Relaxed structures from a DFT study of the aqueous cleavage of the Si-H bond of Si(SiH3)(NH2)(OH)-H (a cluster model of silicon with nitrogen) by HF; 3 further explicit waters

They can include metastable forms and fragments. Learned potentials proposed many of the starting structures.

The reactants' complex (1 F, 14 H, 1 N, 4 O and 2 Si atoms, singlet), relaxed in B3LYP-D4 in a continuum of water:
22
pbc="F F F"
N 0.213 -1.14 0.763
Si -1.386 -0.969 -0.132
O -1.082 -0.03 -1.421
Si -2.926 -0.078 1.403
H -1.709 -2.338 -0.588
F 0.223 2.054 -1.068
O 2.413 0.963 -1.982
O 2.28 -1.605 -1.071
O 0.804 1.551 1.425
H 0.986 -1.425 0.107
H 0.498 -0.211 1.162
H -0.589 0.862 -1.302
H -4.268 -0.024 0.767
H -2.508 1.295 1.788
H -2.991 -0.933 2.617
H 2.356 -0.685 -1.436
H 3.169 1.446 -1.616
H 1.606 1.431 -1.632
H 2.013 -2.154 -1.823
H 0.578 1.856 0.504
H 0.187 -1.817 1.537
H 0.135 1.952 2

The products' complex (1 F, 14 H, 1 N, 4 O and 2 Si atoms, singlet), relaxed in B3LYP-D4 in a continuum of water:
22
pbc="F F F"
N 1.157 -0.777 -0.996
Si -0.355 -0.867 0.308
O 0.728 -0.196 1.403
Si -0.578 -3.199 0.099
H -1.123 2.517 1.414
F -1.654 -0.85 1.441
O 0.099 2.512 -1.563
O -1.156 0.162 -0.757
O 1.93 2.261 0.572
H 0.886 -1.106 -1.929
H 1.957 -1.345 -0.701
H 0.36 -0.077 2.292
H -1.949 -3.537 -0.373
H 0.389 -3.821 -0.849
H -0.391 -3.85 1.425
H 1.509 0.18 -1.113
H 1.324 2.437 -0.18
H -0.42 1.712 -1.319
H -0.517 3.253 -1.456
H -2.06 0.379 -0.482
H 1.578 1.431 0.954
H -1.715 2.781 1.812

An intermediate (1 F, 14 H, 1 N, 4 O and 2 Si atoms, singlet), relaxed in B3LYP-D4 in a continuum of water:
22
pbc="F F F"
N 2.443 0.703 -0.496
Si 1.283 -0.996 -0.567
O 0.08 0.026 -1.137
Si 1.48 -1.311 1.76
H 2.306 -1.503 -1.516
F 0.321 -2.424 -0.709
O -3.288 0.853 0.545
O -0.789 2.008 0.539
O -2.485 -0.847 -1.459
H 3.399 0.501 -0.185
H 2.521 1.122 -1.428
H -0.802 -0.397 -1.297
H 2.16 -2.602 2.068
H 2.233 -0.236 2.466
H 0.121 -1.378 2.369
H 2.077 1.434 0.123
H -3.962 1.491 0.263
H -0.418 1.362 -0.111
H -0.744 2.869 0.096
H -2.444 1.368 0.583
H -2.866 -0.284 -0.739
H -2.629 -1.76 -1.169

An intermediate (1 F, 14 H, 1 N, 4 O and 2 Si atoms, singlet), relaxed in B3LYP-D4 in a continuum of water:
22
pbc="F F F"
N 1.098 0.917 1.039
Si 0.738 0.691 -0.673
O 0.363 -0.916 -1.213
Si 0.306 2.503 -2.13
H 2.219 0.503 -1.048
F -1.026 0.792 -0.249
O 0.765 -1.487 2.378
O -2.766 -0.908 0.807
O -0.714 -2.434 0.54
H 0.442 1.478 1.584
H 2.051 1.211 1.251
H 1.143 -1.353 -1.586
H -0.366 3.653 -1.452
H 1.538 3.061 -2.768
H -0.597 2.113 -3.256
H -0.295 -1.896 -0.236
H 1.623 -1.929 2.468
H 0.956 -0.61 1.914
H -2.24 -0.182 0.391
H -3.504 -1.078 0.202
H -1.612 -1.968 0.689
H -0.123 -2.161 1.348

An intermediate (1 F, 14 H, 1 N, 4 O and 2 Si atoms, singlet), relaxed in B3LYP-D4 in a continuum of water:
22
pbc="F F F"
N -0.006 -1.18 -2.467
Si 0.778 -0.816 -0.637
O -1.223 -0.958 -0.019
Si 1.564 -0.459 1.603
H 0.701 -2.317 -0.454
F 2.311 -0.823 -1.381
O -0.293 2.756 0.874
O -2.183 0.94 1.57
O 0.444 0.872 -0.884
H -1.03 -1.176 -2.45
H 0.286 -0.527 -3.202
H -1.596 -0.234 0.571
H 2.124 0.885 1.962
H 0.536 -0.73 2.659
H 2.671 -1.423 1.917
H -3.049 1.266 1.281
H 0.069 2.087 0.231
H 0.41 2.894 1.527
H -1.405 -1.797 0.433
H 0.16 1.163 -1.763
H 0.281 -2.112 -2.779
H -1.552 1.689 1.408
